Relaxed crystal structures

EuRe4Si2 (Cmmm), relaxed in PBE:
{"group": "Cmmm", "cell": {"a": 4.152, "b": 14.061, "c": 4.117}, "sites": [["Eu", "2a", 0, 0, 0], ["Re", "4i", 0, 0.3038, 0], ["Re", "4j", 0, 0.189, 0.5], ["Si", "4j", 0, 0.411, 0.5]]}

SrRe4Si2 (Cmmm), no spin, relaxed in PBE:
{"group": "Cmmm", "cell": {"a": 4.203, "b": 14.198, "c": 4.185}, "sites": [["Sr", "2a", 0, 0, 0], ["Re", "4i", 0, 0.3014, 0], ["Re", "4j", 0, 0.1928, 0.5], ["Si", "4j", 0, 0.4069, 0.5]]}

EuNiSi3 (I4mm), relaxed in PBE:
{"group": "I4mm", "cell": {"a": 4.148, "c": 9.573}, "sites": [["Eu", "2a", 0, 0, 0], ["Ni", "2a", 0, 0, 0.6512], ["Si", "2a", 0, 0, 0.412], ["Si", "4b", 0, 0.5, 0.256]]}

EuCr2Si2B (P4/mmm), relaxed in PBE:
{"group": "P4/mmm", "cell": {"a": 4.035, "c": 5.372}, "sites": [["Eu", "1a", 0, 0, 0], ["Cr", "2e", 0, 0.5, 0.5], ["Si", "2h", 0.5, 0.5, 0.2377], ["B", "1b", 0, 0, 0.5]]}

EuCr2SiB5 (Imm2), relaxed in PBE:
{"group": "Imm2", "cell": {"a": 3.101, "b": 8.801, "c": 6.814}, "sites": [["Eu", "2a", 0, 0, 0], ["Cr", "4d", 0, 0.1619, 0.4749], ["Si", "2b", 0, 0.5, 0.1379], ["B", "2b", 0, 0.5, 0.8322], ["B", "4d", 0, 0.2801, 0.2092], ["B", "4d", 0, 0.3111, 0.7396]]}

EuMo2Si2B4 (Immm), relaxed in PBE:
{"group": "Immm", "cell": {"a": 3.206, "b": 9.489, "c": 7.412}, "sites": [["Eu", "2a", 0, 0, 0], ["Mo", "4h", 0, 0.1671, 0.5], ["Si", "4j", 0.5, 0, 0.6671], ["B", "8l", 0, 0.29, 0.2375]]}

Eu2Ni3Si5 (Ibam), relaxed in PBE:
{"group": "Ibam", "cell": {"a": 9.724, "b": 11.353, "c": 5.701}, "sites": [["Eu", "8j", 0.2628, 0.3688, 0], ["Ni", "8j", 0.1118, 0.1331, 0], ["Ni", "4b", 0.5, 0, 0.25], ["Si", "4a", 0, 0, 0.25], ["Si", "8g", 0, 0.265, 0.25], ["Si", "8j", 0.3506, 0.1068, 0]]}

Eu2Co6Be9Si2 (R-3m), relaxed in PBE:
{"group": "R-3m", "cell": {"a": 8.065, "c": 11.579}, "sites": [["Eu", "6c", 0, 0, 0.3473], ["Si", "6c", 0, 0, 0.0995], ["Be", "9d", 0.5, 0, 0.5], ["Co", "18f", 0.3024, 0, 0], ["Be", "18h", 0.5072, 0.4928, 0.1568]]}
